Relaxed crystal structures

BaAu2SnS4 (I222), relaxed in r2SCAN+rVV10:
{"group": "I222", "cell": {"a": 6.533, "b": 7.811, "c": 8.136}, "sites": [["Ba", "2a", 0, 0, 0], ["Au", "4j", 0, 0.5, 0.1806], ["Sn", "2c", 0, 0, 0.5], ["S", "8k", 0.2125, 0.1758, 0.323]]}

Au2S (Pn-3m), relaxed in r2SCANh:
{"group": "Pn-3m", "origin": 2, "cell": {"a": 5.278}, "sites": [["Au", "4b", 0, 0, 0], ["S", "2a", 0.25, 0.25, 0.25]]}

AuS (C2/m), relaxed in r2SCAN+rVV10:
{"group": "C2/m", "cell": {"a": 8.186, "b": 3.503, "c": 6.198, "beta": 103.95}, "sites": [["Au", "2a", 0, 0, 0], ["Au", "2d", 0, 0.5, 0.5], ["S", "4i", 0.1454, 0, 0.7253]]}

AuS (P21/c), relaxed in r2SCAN+rVV10:
{"group": "P2_1/c", "cell": {"a": 6.395, "b": 4.305, "c": 6.437, "beta": 113.78}, "sites": [["Au", "2a", 0, 0, 0], ["Au", "2d", 0.5, 0, 0.5], ["S", "4e", 0.2794, 0.3519, 0.2096]]}

AuS (I41/a), relaxed in r2SCAN+rVV10:
{"group": "I4_1/a", "origin": 2, "cell": {"a": 7.637, "c": 10.942}, "sites": [["Au", "8c", 0, 0, 0], ["Au", "8d", 0, 0, 0.5], ["S", "16f", 0.2553, 0.1724, 0.038]]}

Au2S (P4/nmm), relaxed in r2SCAN+rVV10:
{"group": "P4/nmm", "origin": 2, "cell": {"a": 5.739, "c": 4.095}, "sites": [["Au", "4d", 0, 0, 0], ["S", "2c", 0.25, 0.25, 0.3104]]}

AuS (P21/c), relaxed in r2SCAN+rVV10:
{"group": "P2_1/c", "cell": {"a": 7.099, "b": 4.366, "c": 13.024, "beta": 123.71}, "sites": [["Au", "4e", -0.006, 0.1024, 0.8678], ["Au", "4e", 0.5008, 0.8898, 0.1259], ["S", "4e", 0.2131, 0.2212, 0.0828], ["S", "4e", 0.2231, 0.45, 0.8423]]}

BaSn7S8 (Cm), relaxed in r2SCAN:
{"group": "Cm", "cell": {"a": 9.206, "b": 7.995, "c": 11.622, "beta": 88.21}, "sites": [["Ba", "2a", 0.045, 0, 0.1], ["Sn", "2a", 0.582, 0, 0.1397], ["Sn", "4b", 0.3152, 0.2526, 0.3844], ["Sn", "4b", 0.4034, 0.2469, 0.862], ["Sn", "2a", 0.1458, 0, 0.5935], ["Sn", "2a", 0.661, 0, 0.6147], ["S", "2a", 0.0014, 0, 0.3753], ["S", "2a", 0.5025, 0, 0.3584], ["S", "4b", 0.2748, 0.2673, 0.1645], ["S", "4b", 0.4703, 0.2455, 0.6454], ["S", "2a", 0.2241, 0, 0.845], ["S", "2a", 0.7171, 0, 0.8366]]}

BaSn5S6 (P21), relaxed in r2SCAN+rVV10:
{"group": "P2_1", "cell": {"a": 12.328, "b": 4.357, "c": 12.111, "beta": 109.75}, "sites": [["Ba", "2a", 0.697, 0.07, 0.8426], ["Sn", "2a", 0.0414, 0.1646, 0.8744], ["Sn", "2a", 0.3756, 0.1564, 0.8743], ["Sn", "2a", 0.8686, 0.3547, 0.3424], ["Sn", "2a", 0.1843, 0.4051, 0.376], ["Sn", "2a", 0.561, 0.4099, 0.3893], ["S", "2a", 0.788, 0.0458, 0.1154], ["S", "2a", 0.109, 0.0658, 0.0978], ["S", "2a", 0.4563, 0.0664, 0.0979], ["S", "2a", 0.9491, 0.4957, 0.5929], ["S", "2a", 0.2819, 0.4985, 0.5985], ["S", "2a", 0.6206, 0.5251, 0.6093]]}
